Relaxed point defects in Bi2MgO5 (Pbca)

Each is one defect in a periodic cell, named by the atoms that it adds and removes. Nearby atoms may have rearranged, and its site needn't be the most stable one. Unless it was free, the lattice is the bulk crystal's, which may come from another functional.

One interstitial H atom (Bi32HMg16O80, charge +1), loosely relaxed in r2SCAN:
129
Lattice="-11.0113 0 0 -5.5056 0 10.1222 0 16.0309 0" pbc="T T T"
O -3.729 2.202 0.042
O -10.053 10.249 0.045
O -4.547 10.213 0.049
O -9.241 2.2 0.062
O -1.699 8.81 0.146
O -6.546 0.82 0.177
O -1.048 0.816 0.168
O -7.253 8.831 0.19
Bi -7.681 6.97 1.183
Bi -2.171 6.963 1.171
Bi -11.598 14.995 1.175
Bi -6.094 14.994 1.181
Mg -2.462 1.587 1.445
Bi -10.392 3.946 1.369
Bi -4.887 3.966 1.359
Mg -11.315 9.622 1.447
Bi -8.883 12.019 1.378
Bi -3.378 11.999 1.37
Mg -7.964 1.588 1.455
Mg -5.808 9.611 1.454
O -2.918 5.128 1.909
O -8.443 5.164 1.948
O -10.861 13.147 1.905
O -5.351 13.149 1.896
O -11.998 2.7 2.303
O -6.498 2.714 2.306
O -11.564 7.848 2.332
O -6.083 7.839 2.33
O -1.766 10.735 2.298
O -7.264 10.755 2.283
O -7.718 15.839 2.306
O -2.213 15.837 2.297
O -3.749 2.702 2.733
O -3.315 7.835 2.715
O -4.518 10.727 2.745
O -9.241 2.711 2.754
O -8.82 7.846 2.795
O -10.028 10.714 2.759
O -10.472 15.836 2.758
O -4.964 15.838 2.756
O -5.664 5.129 3.135
O -2.608 13.144 3.146
O -11.182 5.113 3.158
O -8.116 13.143 3.157
Mg -8.509 9.652 3.545
Mg -10.714 1.59 3.605
Mg -5.211 1.589 3.601
Mg -3.044 9.608 3.581
Bi -2.15 3.944 3.684
Bi -7.627 3.955 3.691
Bi -11.632 12.009 3.671
Bi -6.113 12.003 3.676
Bi -10.423 6.929 3.852
Bi -4.906 6.958 3.868
Bi -8.846 14.991 3.884
Bi -3.338 14.99 3.876
O -9.297 0.818 4.882
O -3.787 0.82 4.874
O -4.424 8.806 4.886
O -11.982 2.198 5.008
O -6.479 2.203 5
O -12.746 10.202 4.961
O -7.231 10.207 4.951
O -3.681 5.793 5.069
O -9.245 5.852 5.144
O -9.797 8.899 5.091
O -10.027 13.824 5.135
O -4.526 13.83 5.123
O -11.991 7.279 5.237
O -12.727 15.203 5.241
O -7.214 15.211 5.236
O -6.508 7.165 5.26
H -9.139 8.66 5.808
Bi -13.178 1.036 6.241
Bi -7.67 1.036 6.241
Bi -6.068 9.054 6.212
Bi -11.713 9.101 6.345
Bi -10.378 4.011 6.435
Bi -4.886 4.032 6.44
Bi -14.396 12.076 6.424
Bi -8.883 12.076 6.435
Mg -13.45 6.382 6.487
Mg -7.923 6.374 6.533
Mg -11.316 14.428 6.523
Mg -5.805 14.434 6.517
O -13.927 2.884 6.959
O -8.396 2.88 6.976
O -10.87 10.909 6.998
O -5.343 10.89 6.97
O -7.914 8.303 7.144
O -11.986 5.289 7.346
O -11.561 0.179 7.37
O -6.048 0.186 7.364
O -6.482 5.3 7.405
O -13.308 8.146 7.368
O -12.787 13.312 7.384
O -7.277 13.316 7.367
O -14.307 0.193 7.818
O -8.804 0.184 7.81
O -14.739 5.304 7.796
O -9.236 5.284 7.81
O -10.533 8.212 7.841
O -10.03 13.309 7.824
O -4.517 13.31 7.816
O -5.072 8.209 7.871
O -13.557 10.809 8.134
O -11.166 2.877 8.196
O -5.651 2.884 8.21
O -8.107 10.901 8.224
Bi -13.14 4.031 8.731
Mg -10.717 6.399 8.653
Mg -5.193 6.386 8.68
Mg -14.063 14.442 8.667
Mg -8.557 14.437 8.668
Bi -7.637 4.014 8.759
Bi -11.643 12.071 8.771
Bi -6.134 12.055 8.752
Bi -10.426 1.035 8.933
Bi -4.922 1.037 8.938
Bi -8.859 9.063 8.936
Bi -14.397 9.049 8.954
O -9.286 7.19 9.904
O -15.473 15.215 9.945
O -9.973 15.212 9.942
O -14.839 7.2 9.969
O -12.002 5.814 10.056
O -6.468 5.799 10.087
O -12.805 13.831 10.078
O -7.277 13.826 10.059

One interstitial H atom (Bi32HMg16O80, charge -1), loosely relaxed in r2SCAN:
129
Lattice="-11.0113 0 0 -5.5056 0 10.1222 0 16.0309 0" pbc="T T T"
O -9.34 2.226 0.142
O -3.777 2.234 0.118
O -10.057 10.215 0.052
O -4.537 10.212 0.076
O -1.085 0.825 0.158
O -7.217 8.865 0.198
O -1.718 8.863 0.208
Bi -7.66 7.003 1.181
Bi -2.16 6.995 1.182
Bi -6.174 14.895 1.209
Bi -11.633 15 1.204
Bi -10.387 4.012 1.392
Bi -4.858 3.994 1.391
Bi -3.363 11.941 1.396
Bi -8.873 12.017 1.382
Mg -2.454 1.609 1.466
Mg -7.995 1.685 1.498
Mg -11.289 9.625 1.488
Mg -5.798 9.62 1.479
O -2.872 5.136 1.909
O -8.377 5.155 1.914
O -5.291 12.996 1.865
O -10.879 13.151 1.917
O -11.99 2.738 2.307
O -6.465 2.725 2.299
O -11.529 7.821 2.299
O -6.023 7.824 2.31
O -7.267 10.73 2.327
O -2.246 15.849 2.29
O -1.739 10.694 2.374
O -7.795 16.007 2.391
O -3.726 2.724 2.77
O -9.246 2.785 2.786
O -8.786 7.848 2.76
O -3.263 7.807 2.796
O -10.016 10.742 2.787
O -4.492 10.666 2.78
O -10.544 15.864 2.788
O -4.949 15.789 2.897
O -8.018 13.254 3.064
O -11.154 5.147 3.197
O -5.623 5.14 3.185
O -2.591 13.145 3.177
Mg -10.695 1.632 3.616
Mg -5.174 1.581 3.621
Mg -8.546 9.633 3.615
Mg -3.024 9.596 3.635
Bi -6.09 11.992 3.649
Bi -7.599 4.009 3.696
Bi -2.117 3.983 3.704
Bi -11.633 11.995 3.704
Bi -10.408 7.001 3.893
Bi -4.908 6.994 3.909
Bi -3.335 15.002 3.914
Bi -8.851 15.062 3.871
O -9.294 0.882 4.92
O -9.951 8.84 4.893
O -4.442 8.836 4.919
O -3.768 0.862 4.975
O -11.966 2.251 5.004
O -6.433 2.25 4.993
O -12.802 10.221 5.05
O -7.287 10.218 5.029
O -9.179 5.841 5.098
O -10.007 13.84 5.089
O -3.719 5.832 5.155
O -6.546 7.211 5.247
O -4.499 13.816 5.174
O -12.699 15.243 5.234
O -12.036 7.205 5.256
O -7.222 15.23 5.26
Bi -13.144 1.07 6.25
Bi -7.619 1.077 6.214
Bi -11.58 9.07 6.256
Bi -6.092 9.068 6.256
Bi -10.345 4.086 6.392
Bi -14.412 12.05 6.406
Bi -4.842 4.045 6.455
Mg -13.451 6.439 6.54
Mg -7.939 6.444 6.526
Bi -8.89 12.076 6.451
Mg -11.301 14.436 6.485
Mg -5.825 14.424 6.511
O -8.38 2.935 6.94
O -10.823 10.898 6.941
O -13.874 2.917 6.995
O -5.367 10.897 7.014
O -11.47 0.228 7.297
O -5.924 0.221 7.305
O -12.79 13.312 7.284
O -11.972 5.321 7.37
O -6.46 5.324 7.37
O -13.196 8.21 7.398
O -7.699 8.213 7.399
O -7.284 13.337 7.39
O -8.674 0.262 7.832
O -14.721 5.308 7.845
O -9.219 5.343 7.793
O -10.448 8.21 7.823
O -4.941 8.199 7.809
O -4.551 13.314 7.798
O -10.039 13.363 7.792
O -14.115 0.291 8.033
O -11.081 2.94 8.154
O -5.657 2.894 8.212
O -13.618 10.905 8.204
O -8.109 10.916 8.228
Mg -14.121 14.381 8.642
Bi -7.617 4.077 8.726
Mg -10.692 6.433 8.664
Mg -5.186 6.43 8.672
Bi -11.69 12.094 8.747
Mg -8.578 14.475 8.661
Bi -13.089 4.068 8.756
Bi -6.149 12.082 8.773
Bi -10.347 1.104 8.868
Bi -4.941 1.043 8.971
Bi -14.35 9.073 8.952
Bi -8.845 9.073 8.96
H -12.922 0.838 9.28
O -10.017 15.338 9.843
O -12.289 1.112 9.975
O -14.798 7.208 9.954
O -9.295 7.201 9.958
O -12.928 13.598 9.969
O -15.507 15.204 9.953
O -11.979 5.841 10.051
O -6.48 5.838 10.052
O -7.314 13.857 10.063

One interstitial H atom (Bi32HMg16O80, atomic moments summing to 0.9 μB), loosely relaxed in r2SCAN:
129
Lattice="-11.0113 0 0 -5.5056 0 10.1222 0 16.0309 0" pbc="T T T"
O -9.308 2.22 0.128
O -3.785 2.211 0.126
O -10.047 10.227 0.058
O -4.541 10.226 0.055
O -1.084 0.823 0.165
O -7.214 8.857 0.189
O -1.715 8.861 0.2
Bi -7.666 6.998 1.179
Bi -2.162 6.995 1.184
Bi -6.126 14.922 1.221
Bi -11.618 14.998 1.195
Bi -10.388 4.006 1.387
Bi -4.864 4 1.392
Bi -8.876 11.999 1.385
Bi -3.351 11.962 1.389
Mg -2.451 1.612 1.477
Mg -7.995 1.663 1.504
Mg -11.294 9.622 1.476
Mg -5.795 9.619 1.466
O -8.385 5.15 1.91
O -2.881 5.144 1.914
O -5.312 13.065 1.888
O -10.857 13.153 1.917
O -11.988 2.736 2.31
O -6.472 2.716 2.297
O -11.54 7.83 2.305
O -6.032 7.829 2.307
O -7.265 10.73 2.321
O -7.743 15.917 2.307
O -2.217 15.857 2.318
O -1.743 10.715 2.351
O -3.725 2.734 2.771
O -9.242 2.764 2.778
O -8.792 7.842 2.76
O -3.277 7.825 2.778
O -10.011 10.744 2.771
O -4.5 10.698 2.765
O -4.951 15.833 2.816
O -10.486 15.865 2.76
O -8.045 13.209 3.102
O -5.638 5.144 3.173
O -11.152 5.15 3.179
O -2.583 13.151 3.164
Mg -10.697 1.622 3.61
Mg -5.181 1.608 3.617
Mg -8.545 9.624 3.612
Mg -3.029 9.609 3.626
Bi -7.612 4.007 3.69
Bi -2.112 3.992 3.7
Bi -11.626 12 3.7
Bi -6.104 11.978 3.678
Bi -10.414 7 3.89
Bi -4.91 6.997 3.898
Bi -8.842 15.027 3.88
Bi -3.333 15 3.908
O -3.789 0.837 4.945
O -9.275 0.859 4.895
O -9.956 8.849 4.891
O -4.448 8.847 4.904
O -11.968 2.235 5
O -6.446 2.252 5
O -12.788 10.228 5.035
O -7.28 10.223 5.018
O -9.196 5.838 5.104
O -3.72 5.834 5.137
O -10.016 13.835 5.116
O -4.519 13.818 5.14
O -6.543 7.215 5.245
O -7.2 15.23 5.238
O -12.04 7.212 5.251
O -12.716 15.229 5.259
Bi -13.154 1.069 6.243
Bi -7.623 1.065 6.223
Bi -11.583 9.07 6.253
Bi -6.085 9.07 6.251
Bi -10.359 4.081 6.412
Bi -4.857 4.057 6.444
Bi -14.395 12.059 6.423
Mg -13.457 6.446 6.528
Mg -7.947 6.448 6.522
Bi -8.882 12.078 6.452
Mg -11.304 14.438 6.511
Mg -5.818 14.427 6.51
O -13.893 2.921 6.971
O -8.414 2.888 6.989
O -10.842 10.91 6.976
O -5.358 10.911 6.993
O -11.475 0.23 7.309
O -5.933 0.22 7.311
O -12.787 13.325 7.344
O -11.981 5.327 7.367
O -6.476 5.325 7.371
O -13.205 8.222 7.385
O -7.703 8.224 7.383
O -7.281 13.342 7.389
O -8.695 0.213 7.84
O -14.732 5.323 7.828
O -9.226 5.336 7.799
O -10.45 8.216 7.818
O -4.948 8.215 7.815
O -10.033 13.345 7.818
O -4.536 13.329 7.795
O -14.116 0.307 8.029
O -11.12 2.935 8.179
O -5.658 2.903 8.214
O -13.618 10.916 8.219
O -8.099 10.92 8.228
Mg -14.107 14.41 8.647
Bi -13.114 4.083 8.748
Bi -7.617 4.083 8.74
Mg -10.697 6.438 8.664
Mg -5.195 6.438 8.67
Bi -11.653 12.075 8.746
Mg -8.574 14.448 8.682
Bi -6.137 12.077 8.758
Bi -10.34 1.104 8.86
Bi -4.941 1.053 8.972
Bi -14.348 9.071 8.953
Bi -8.84 9.073 8.954
H -12.905 0.744 9.333
O -15.51 15.203 9.937
O -10.044 15.315 9.901
O -12.264 0.98 10.034
O -14.803 7.212 9.953
O -9.294 7.209 9.952
O -12.843 13.777 10.021
O -11.983 5.839 10.052
O -6.479 5.837 10.057
O -7.327 13.838 10.093

One interstitial He atom (Bi32HeMg16O80), relaxed in r2SCAN with the lattice free:
129
Lattice="11.018 -0.0021 0.0055 -5.5038 0.0074 10.1412 -16.5238 -16.0276 -0.0181" pbc="T T T"
O -9.261 -13.855 0.05
O -3.753 -13.865 0.05
O 0.997 -5.85 0.041
O -4.512 -5.847 0.05
O -12.048 -15.211 0.171
O -6.542 -15.214 0.175
O -7.223 -7.2 0.182
O -1.72 -7.191 0.201
Bi -7.686 -9.065 1.164
Bi -2.185 -9.062 1.162
Bi -0.57 -1.039 1.185
Bi 4.944 -1.042 1.182
Mg -13.477 -14.45 1.435
Mg -7.971 -14.452 1.441
Bi -10.386 -12.07 1.369
Bi -4.88 -12.067 1.372
Mg -5.795 -6.44 1.444
Bi -3.381 -4.042 1.387
Bi 2.127 -4.022 1.374
Mg -0.28 -6.443 1.45
O -8.393 -10.917 1.879
O -2.894 -10.906 1.892
O 0.143 -2.877 1.915
O 5.663 -2.884 1.907
O -12.007 -13.316 2.299
O -6.5 -13.315 2.305
O -6.087 -8.213 2.327
O -0.579 -8.23 2.307
O -1.754 -5.301 2.315
O 3.75 -5.278 2.281
O 3.341 -0.191 2.336
O 8.847 -0.193 2.345
O -14.764 -13.313 2.726
O -9.254 -13.316 2.733
O -8.842 -8.229 2.705
O -3.333 -8.216 2.71
O -4.517 -5.303 2.746
O 1.002 -5.288 2.718
O 0.581 -0.196 2.74
O 6.091 -0.198 2.737
O -5.649 -10.906 3.14
O -11.152 -10.914 3.15
O -2.607 -2.887 3.16
O 2.882 -2.88 3.157
Mg -8.545 -6.444 3.549
Mg -10.724 -14.452 3.596
Mg -16.234 -14.448 3.594
Mg -3.043 -6.444 3.595
Bi -13.145 -12.068 3.659
Bi -7.635 -12.065 3.659
Bi -6.137 -4.067 3.67
Bi -0.622 -4.061 3.67
Bi -10.463 -9.06 3.864
Bi -4.93 -9.065 3.869
Bi 2.193 -1.029 3.886
Bi 7.696 -1.041 3.891
O 0.947 -7.168 4.751
O -14.795 -15.201 4.859
O -9.293 -15.211 4.864
O -4.436 -7.226 4.876
O -7.177 -5.899 4.896
O -12.012 -13.856 4.988
O -6.508 -13.856 4.989
O -1.784 -5.832 5.004
O -3.745 -10.194 5.114
O -9.272 -10.146 5.139
O -4.502 -2.161 5.136
O -1.047 -8.825 5.248
O 1.024 -2.144 5.17
O -6.523 -8.843 5.257
O -1.718 -0.81 5.259
O 3.791 -0.813 5.265
Bi -18.71 -14.979 6.231
Bi -13.195 -14.978 6.237
Bi -6.041 -6.983 6.232
Bi -0.58 -6.959 6.228
Bi -10.383 -11.965 6.447
Bi -4.874 -11.977 6.448
He -8.908 -6.371 6.386
Mg -7.957 -9.586 6.529
Mg -2.466 -9.58 6.516
Bi -3.377 -3.949 6.453
Bi 2.134 -3.86 6.465
Mg -0.299 -1.557 6.536
Mg 5.232 -1.561 6.535
O 0.117 -5.084 6.94
O -13.903 -13.134 6.965
O -8.4 -13.139 6.97
O -5.38 -5.117 6.961
O -17.104 -15.814 7.39
O -11.593 -15.819 7.393
O -12.003 -10.719 7.368
O -6.493 -10.737 7.374
O -2.128 -7.825 7.427
O -1.761 -2.704 7.393
O 3.755 -2.675 7.414
O -7.577 -7.858 7.477
O -10.378 -7.798 7.738
O -19.86 -15.828 7.782
O -14.347 -15.818 7.789
O -14.76 -10.722 7.799
O -9.248 -10.723 7.811
O -4.864 -7.823 7.764
O -4.511 -2.709 7.817
O 0.996 -2.683 7.837
O -16.658 -13.131 8.218
O -11.152 -13.132 8.216
O -2.606 -5.126 8.217
O -8.114 -5.093 8.25
Mg -10.72 -9.559 8.65
Bi -13.136 -11.965 8.73
Bi -7.63 -11.976 8.738
Mg -5.215 -9.577 8.662
Bi -6.132 -3.967 8.747
Bi -0.627 -3.978 8.732
Mg -3.041 -1.57 8.685
Mg 2.478 -1.548 8.711
Bi -15.951 -14.973 8.943
Bi -10.442 -14.979 8.944
Bi -8.803 -6.956 8.961
Bi -3.306 -6.971 8.956
O -9.292 -8.813 9.93
O -3.774 -8.832 9.937
O -4.476 -0.81 9.948
O 1.046 -0.795 9.959
O -12 -10.167 10.051
O -6.507 -10.176 10.052
O -7.269 -2.166 10.098
O -1.749 -2.158 10.081

One Bi vacancy (Bi31Mg16O80, net moment 1 μB), relaxed in r2SCAN:
127
Lattice="11.0113 0 0 -5.5056 0 -10.1222 -11.0113 16.0309 -20.2443" pbc="T T T"
O -7.808 15.669 -28.132
O -13.225 15.826 -28.13
O -5.003 15.891 -27.695
O -10.513 15.786 -27.633
Bi -14.382 15.06 -26.554
Bi -8.874 14.957 -26.487
O -4.518 13.962 -25.261
O -10.082 13.877 -25.234
O -7.254 15.23 -25.157
O -12.777 15.303 -25.178
Bi -8.946 12.043 -23.938
Bi -3.424 12.049 -23.947
Mg -5.846 14.443 -23.867
Mg -11.365 14.484 -23.854
O -10.896 10.871 -23.391
O -5.406 10.872 -23.407
O -7.318 13.282 -23.028
O -1.802 13.287 -23.049
O -10.072 13.286 -22.565
O -4.564 13.292 -22.585
O -8.161 10.872 -22.185
O -2.662 10.885 -22.188
Mg -3.069 14.44 -21.759
Bi -6.175 12.039 -21.659
Mg -8.602 14.429 -21.721
Bi -11.688 12.048 -21.643
Bi -8.877 9.041 -21.443
Bi -3.373 9.047 -21.42
O -4.445 15.22 -20.457
O -1.773 13.815 -20.379
O -7.273 13.858 -20.354
O -10.011 15.203 -20.439
O -10.049 10.16 -20.173
O -4.544 10.201 -20.189
O -7.243 8.83 -20.081
O -1.784 8.795 -20.014
Bi -6.071 14.957 -19.115
Bi -0.616 14.958 -19.112
Bi -3.385 11.949 -18.853
Bi -8.944 11.997 -18.864
Mg -0.3 9.503 -18.774
Mg -5.839 9.599 -18.797
O -5.373 13.112 -18.389
O 0.076 13.141 -18.321
O -0.578 7.625 -17.946
O -6.11 7.831 -17.892
O -1.771 10.678 -17.912
O -7.305 10.76 -17.945
O -8.892 7.994 -17.587
O -3.338 7.786 -17.496
O -4.552 10.715 -17.509
O 0.955 10.749 -17.496
O -8.152 13.185 -17.12
O -2.688 13.056 -17.017
Mg -3.091 9.582 -16.64
Mg -8.571 9.678 -16.625
Bi -6.16 12.007 -16.6
Bi -0.674 11.954 -16.553
Bi 0.666 7.036 -16.368
Bi -4.972 6.991 -16.348
O -4.522 8.848 -15.375
O 1.018 8.869 -15.362
O -1.784 10.14 -15.256
O 1.861 5.863 -15.207
O -7.289 10.22 -15.228
O -3.803 5.866 -15.132
O -0.969 7.126 -14.993
O -6.588 7.198 -14.985
Bi -0.609 9.025 -13.998
Bi -6.124 9.05 -13.997
Bi -4.975 4.006 -13.812
Bi 0.513 3.989 -13.709
Mg -2.489 6.385 -13.743
Mg 2.998 6.414 -13.667
O -3.045 2.823 -13.192
O 2.475 2.831 -13.202
O -6.559 5.263 -12.874
O -2.223 8.174 -12.882
O -1.088 5.258 -12.809
O 3.281 8.204 -12.841
O -4.982 8.189 -12.453
O 0.533 8.187 -12.452
O -3.817 5.282 -12.441
O 1.697 5.288 -12.403
O -5.76 2.86 -12.082
O -0.265 2.841 -12.024
Mg -5.25 6.407 -11.554
Mg 0.205 6.413 -11.564
Bi -2.325 4.026 -11.451
Bi 0.548 1.015 -11.385
Bi 3.363 4.052 -11.428
Bi -5.021 1.051 -11.306
O 4.353 5.861 -10.282
O -3.815 7.202 -10.329
O 1.603 7.223 -10.285
O -3.752 2.138 -10.163
O 1.676 2.167 -10.116
O -1.041 5.821 -10.124
O 4.353 0.732 -9.996
O -0.99 0.789 -9.968
Bi 3.218 6.911 -8.965
Mg -2.462 1.478 -8.897
Bi -2.227 7.003 -8.939
Bi 0.423 3.908 -8.815
Mg 2.882 1.419 -8.746
O 2.46 5.046 -8.279
O -2.992 5.317 -8.052
O -1.332 2.749 -7.855
O 4.172 2.428 -7.698
O 1.445 2.647 -7.426
O 5.461 4.763 -6.873
O -0.223 5.116 -6.949
Bi 3.11 3.731 -6.557
O 6.265 3.771 -6.64
Mg 0.1 1.497 -6.496
Mg 5.495 1.551 -6.5
Bi -2.16 4.213 -6.454
O 7.288 1.041 -5.521
O 1.703 0.834 -5.325
O -0.95 2.244 -5.017
O 4.482 2.185 -4.924
Bi 8.766 1.101 -3.923
Bi 3.22 1.013 -3.838
O 4.795 0.125 -2.681
O -0.704 0.193 -2.708
O 7.537 0.114 -2.507
O 2.019 0.109 -2.408
